Relaxed surfaces of Sr2CdMgSn4O12 (R3)

Miller indices refer to the conventional cell with roughly a = 5.5 Å, c = 30.4 Å. A slab's termination, or an adsorbate's site, needn't be the most stable one. Unless it was free, the lattice is the bulk crystal's, which may come from another functional.

A (0001) slab (2 Cd, 2 Mg, 24 O, 8 Sn and 4 Sr atoms), relaxed in r2SCAN with the first 20 atoms held:
40
Lattice="5.5107 0 0 -2.7553 4.7724 0 0 0 34.6068" pbc="T T F"
Sr 2.755 1.591 12.743
O 0.492 1.503 13.56
O -1.7 3.595 13.56
O 1.208 4.447 13.56
Sn 0 3.182 14.587
Sn 0 0 14.946
O -0.876 1.681 15.85
O 1.738 3.173 15.85
O -0.861 4.691 15.85
Mg 2.755 1.591 16.801
Sr 0 3.182 17.806
O 3.82 0.459 18.454
O 1.243 1.235 18.454
O 3.204 3.079 18.454
Sn 0 0 19.492
Sn 2.755 1.591 19.862
O 1.679 0.094 20.8
O 4.59 1.407 20.8
O 1.997 3.271 20.8
Cd 0 3.182 21.841
Sr 0 0 7.668
O 1.07 1.921 8.384
O -1.627 2.886 8.384
O 0.557 4.738 8.384
Sn 2.755 1.591 9.465
Sn 0 3.182 9.638
O 2.022 0.054 10.712
O 4.453 1.725 10.712
O 1.791 2.994 10.712
Cd 0 0 11.665
Sr 0 0 22.768
O 1.056 1.941 23.75
O -1.603 2.887 23.75
O 0.546 4.717 23.75
Sn 2.755 1.591 24.867
Sn 0 3.182 25.037
O 1.895 0.031 26.016
O 4.536 1.626 26.016
O 1.835 3.115 26.016
Mg 0 0 26.35

A (0001) slab (2 Cd, 2 Mg, 24 O, 8 Sn and 4 Sr atoms), relaxed in r2SCAN with the first 20 atoms held:
40
Lattice="5.5107 0 0 -2.7553 4.7724 0 0 0 34.6042" pbc="T T F"
Sr 2.755 1.591 12.764
O 0.448 1.488 13.412
O -1.691 3.64 13.412
O 1.243 4.417 13.412
Sn 0 3.182 14.449
Sn 0 0 14.819
O -0.758 1.68 15.757
O 1.679 3.275 15.757
O -0.921 4.589 15.757
Cd 2.755 1.591 16.798
Sr 0 3.182 17.806
O 3.811 0.413 18.624
O 1.208 1.266 18.624
O 3.248 3.094 18.624
Sn 0 0 19.651
Sn 2.755 1.591 20.01
O -0.861 1.509 20.914
O 1.879 3.272 20.914
O -1.018 4.764 20.914
Mg 0 3.182 21.864
Sr 0 0 7.925
O 1.09 1.971 8.512
O -1.593 2.843 8.512
O 0.503 4.731 8.512
Sn 2.755 1.591 9.578
Sn 0 3.182 9.781
O 1.868 0.069 10.8
O 4.517 1.583 10.8
O 1.881 3.12 10.8
Mg 0 0 11.699
Sr 0 0 22.809
O 1.065 1.998 23.621
O -1.557 2.851 23.621
O 0.492 4.696 23.621
Sn 2.755 1.591 24.726
Sn 0 3.182 24.949
O 2.047 0.045 25.97
O 4.448 1.75 25.97
O 1.771 2.977 25.97
Cd 0 0 26.466
